Relaxed structures: Im-3m Li(100) on I41/amd YSi2(001)

13 cells of Li(100) on 10 of YSi2(001), with [032] along [3-10]; the film is strained by −0.2% and −0.2% in the plane and +0.5% along its normal. The learned potential PET-MAD placed the film on the substrate, for up to three pairs of terminations. DFT then relaxed up to 6 Å on each side of the interface, with the rest of the substrate held and the rest of the film rigid, and the same atoms of each slab alone.

The interface (Li91Si80Y40), relaxed in r2SCAN+rVV10:
211
Lattice="3.9527 11.8582 0 -11.8582 3.9527 0 0 0 38.4" pbc="T T F"
Si -9.879 3.947 6.886
Si -5.926 3.947 6.886
Si -1.973 3.947 6.886
Si -9.879 7.899 6.886
Si -5.926 7.899 6.886
Si -1.973 7.899 6.886
Si 1.979 7.899 6.886
Si -5.926 11.852 6.886
Si -1.973 11.852 6.886
Si 1.979 11.852 6.886
Y -3.948 1.974 7.982
Y 0.004 1.973 7.982
Y -7.901 5.926 7.982
Y -3.948 5.926 7.982
Y 0.004 5.926 7.982
Y -7.901 9.879 7.982
Y -3.948 9.879 7.982
Y 0.004 9.879 7.982
Y -7.901 13.832 7.982
Y -3.948 13.832 7.982
Si -9.879 3.949 9.174
Si -5.926 3.949 9.174
Si -1.973 3.949 9.174
Si -9.879 7.902 9.174
Si -5.926 7.902 9.174
Si -1.973 7.902 9.174
Si 1.98 7.902 9.174
Si -5.926 11.854 9.174
Si -1.973 11.854 9.174
Si 1.98 11.854 9.174
Si -1.973 1.973 10.423
Si -9.878 5.926 10.423
Si -5.925 5.926 10.423
Si -1.973 5.926 10.423
Si -9.878 9.879 10.423
Si -5.926 9.879 10.423
Si -1.973 9.879 10.423
Si 1.98 9.879 10.423
Si -5.926 13.831 10.423
Si -1.973 13.831 10.423
Y 0 -0.001 11.614
Y -7.905 3.951 11.614
Y -3.953 3.951 11.614
Y 0 3.951 11.614
Y -7.905 7.904 11.614
Y -3.953 7.904 11.614
Y 0 7.904 11.614
Y -7.905 11.857 11.614
Y -3.953 11.857 11.614
Y 0 11.857 11.614
Si -5.929 1.976 12.732
Si -1.976 1.976 12.732
Si -9.882 5.929 12.732
Si -5.929 5.929 12.732
Si -1.976 5.929 12.732
Si 1.976 5.929 12.732
Si -5.929 9.882 12.732
Si -1.976 9.882 12.732
Si 1.976 9.882 12.732
Si -5.929 13.834 12.732
Si -3.953 1.976 13.983
Si 0 1.976 13.983
Si -7.905 5.929 13.983
Si -3.953 5.929 13.983
Si 0 5.929 13.983
Si -7.905 9.882 13.983
Si -3.953 9.882 13.983
Si 0 9.882 13.983
Si -7.905 13.835 13.983
Si -3.953 13.834 13.983
Y -9.898 3.951 15.119
Y -5.929 3.953 15.104
Y -1.961 3.957 15.123
Y -9.898 7.91 15.133
Y -5.965 7.901 15.071
Y -1.943 7.898 15.072
Y 1.975 7.903 15.14
Y -5.962 11.862 15.072
Y -1.94 11.864 15.068
Y 1.994 11.855 15.13
Si -3.926 1.972 16.305
Si 0 1.987 16.343
Si -7.931 5.939 16.306
Si 0.015 5.901 16.334
Si -3.944 6.021 16.317
Si -7.902 9.9 16.3
Si -0.004 9.861 16.297
Si -3.962 13.739 16.314
Si -7.92 13.842 16.328
Si -3.951 8.245 17.233
Si -3.952 11.519 17.233
Si -7.902 3.932 17.468
Si -3.958 3.974 17.478
Si -7.942 7.921 17.519
Si 0.023 7.887 17.54
Si 0.037 11.845 17.509
Si -0.011 3.947 17.605
Si -11.847 3.957 17.565
Si -7.933 11.867 17.556
Y -5.941 5.968 18.5
Y -5.979 9.889 18.549
Y -1.921 9.877 18.542
Y -5.933 13.807 18.541
Y -1.966 13.798 18.496
Y -1.991 1.97 18.621
Y -9.867 5.934 18.619
Y -1.975 5.948 18.551
Y 1.953 5.931 18.628
Y 1.997 9.875 18.612
Si -3.933 7.844 19.587
Si -3.965 11.922 19.589
Si -7.848 3.91 19.757
Si -4.02 3.991 19.768
Si -7.858 7.944 19.827
Si -0.02 7.931 19.842
Si -0.04 11.829 19.816
Si -0.036 3.966 19.921
Si -7.888 11.821 19.863
Si -7.873 15.786 19.87
Si -3.931 9.885 20.758
Li -4.085 1.951 21.309
Li -9.763 3.985 21.348
Li -7.753 5.938 21.283
Li -5.742 8.184 21.293
Li -2.146 11.636 21.32
Li 1.93 11.819 21.348
Li -0.003 1.946 21.403
Li -2.119 3.913 21.379
Li -4.056 5.964 21.445
Li -0.12 6.016 21.406
Li -9.813 7.886 21.365
Li -7.771 13.769 21.393
Li -3.902 13.8 21.423
Li -5.94 3.936 21.464
Li 1.968 7.948 21.511
Li -2.133 8.073 21.461
Li -7.946 9.89 21.534
Li -0.031 9.865 21.452
Li -5.767 11.653 21.471
Li -3.924 9.89 23.222
Li 0.042 4.035 23.28
Li -7.907 15.674 23.393
Li -7.081 7.575 23.544
Li -2.204 1.867 23.588
Li -9.566 5.895 23.554
Li -0.574 12.008 23.607
Li 1.589 10.378 23.985
Li -8.109 12.429 24.068
Li 0.493 7.13 24.17
Li -9.334 8.898 24.236
Li -5.462 14.693 24.23
Li -4.901 2.895 24.261
Li -6.89 4.921 24.282
Li -2.357 4.974 24.284
Li -3.47 12.511 24.343
Li -4.276 7.25 24.369
Li -1.469 9.37 24.472
Li -6.333 10.204 24.552
Li 0.061 2.021 25.075
Li -2.403 2.278 26.386
Li -7.268 2.886 26.386
Li 0.333 4.406 26.386
Li -4.531 5.014 26.386
Li -9.396 5.622 26.386
Li -1.795 7.143 26.386
Li -6.66 7.751 26.386
Li 0.941 9.271 26.386
Li -3.923 9.879 26.386
Li -8.788 10.487 26.386
Li 3.678 11.399 26.386
Li -1.187 12.007 26.386
Li -6.052 12.616 26.386
Li 0.027 1.976 28.078
Li -4.838 2.584 28.078
Li -2.102 4.713 28.078
Li -6.966 5.321 28.078
Li 0.635 6.841 28.078
Li -4.23 7.449 28.078
Li -9.095 8.057 28.078
Li -1.493 9.578 28.078
Li -6.358 10.186 28.078
Li 1.243 11.706 28.078
Li -3.622 12.314 28.078
Li -8.487 12.922 28.078
Li -5.75 15.051 28.078
Li -2.406 2.286 29.763
Li -7.271 2.894 29.763
Li 0.33 4.414 29.763
Li -4.535 5.022 29.763
Li -9.4 5.63 29.763
Li -1.798 7.15 29.763
Li -6.663 7.759 29.763
Li 0.938 9.279 29.763
Li -3.927 9.887 29.763
Li -8.792 10.495 29.763
Li 3.675 11.407 29.763
Li -1.19 12.015 29.763
Li -6.055 12.623 29.763
Li 0.022 1.983 31.62
Li -4.843 2.591 31.62
Li -2.106 4.72 31.62
Li -6.971 5.328 31.62
Li 0.63 6.848 31.62
Li -4.235 7.456 31.62
Li -9.1 8.064 31.62
Li -1.498 9.584 31.62
Li -6.363 10.193 31.62
Li 1.238 11.713 31.62
Li -3.627 12.321 31.62
Li -8.491 12.929 31.62
Li -5.755 15.057 31.62

The strained slab of Im-3m Li(100) alone (Li91), relaxed in r2SCAN+rVV10:
91
Lattice="3.9527 11.8582 0 -11.8582 3.9527 0 0 0 24" pbc="T T F"
Li 0.038 1.974 6.765
Li -4.827 2.582 6.765
Li -2.09 4.711 6.765
Li -6.955 5.319 6.765
Li 0.646 6.839 6.765
Li -4.219 7.447 6.765
Li -9.084 8.055 6.765
Li -1.482 9.575 6.765
Li -6.347 10.184 6.765
Li 1.254 11.704 6.765
Li -3.61 12.312 6.765
Li -8.475 12.92 6.765
Li -5.739 15.048 6.765
Li -2.391 2.276 8.622
Li -7.256 2.884 8.622
Li 0.346 4.405 8.622
Li -4.519 5.013 8.622
Li -9.384 5.621 8.622
Li -1.783 7.141 8.622
Li -6.647 7.749 8.622
Li 0.954 9.27 8.622
Li -3.911 9.878 8.622
Li -8.776 10.486 8.622
Li 3.69 11.398 8.622
Li -1.175 12.006 8.622
Li -6.039 12.614 8.622
Li 0.044 1.968 10.309
Li -4.821 2.576 10.309
Li -2.085 4.704 10.309
Li -6.95 5.312 10.309
Li 0.652 6.833 10.309
Li -4.213 7.441 10.309
Li -9.078 8.049 10.309
Li -1.477 9.569 10.309
Li -6.342 10.177 10.309
Li 1.26 11.697 10.309
Li -3.605 12.306 10.309
Li -8.47 12.914 10.309
Li -5.734 15.042 10.309
Li -2.387 2.269 12.001
Li -7.252 2.877 12.001
Li 0.349 4.397 12.001
Li -4.516 5.005 12.001
Li -9.38 5.614 12.001
Li -1.779 7.134 12.001
Li -6.644 7.742 12.001
Li 0.957 9.262 12.001
Li -3.907 9.87 12.001
Li -8.772 10.478 12.001
Li 3.694 11.391 12.001
Li -1.171 11.999 12.001
Li -6.036 12.607 12.001
Li 0.043 1.968 13.693
Li -4.822 2.576 13.693
Li -2.086 4.704 13.693
Li -6.951 5.312 13.693
Li 0.651 6.832 13.693
Li -4.214 7.441 13.693
Li -9.079 8.049 13.693
Li -1.478 9.569 13.693
Li -6.342 10.177 13.693
Li 1.259 11.697 13.693
Li -3.606 12.306 13.693
Li -8.471 12.914 13.693
Li -5.734 15.042 13.693
Li -2.391 2.277 15.378
Li -7.255 2.885 15.378
Li 0.346 4.405 15.378
Li -4.519 5.013 15.378
Li -9.384 5.622 15.378
Li -1.782 7.142 15.378
Li -6.647 7.75 15.378
Li 0.954 9.27 15.378
Li -3.911 9.878 15.378
Li -8.776 10.486 15.378
Li 3.69 11.398 15.378
Li -1.174 12.007 15.378
Li -6.039 12.615 15.378
Li 0.038 1.974 17.235
Li -4.827 2.583 17.235
Li -2.09 4.711 17.235
Li -6.955 5.319 17.235
Li 0.646 6.839 17.235
Li -4.219 7.447 17.235
Li -9.084 8.056 17.235
Li -1.482 9.576 17.235
Li -6.347 10.184 17.235
Li 1.254 11.704 17.235
Li -3.611 12.312 17.235
Li -8.476 12.92 17.235
Li -5.739 15.049 17.235
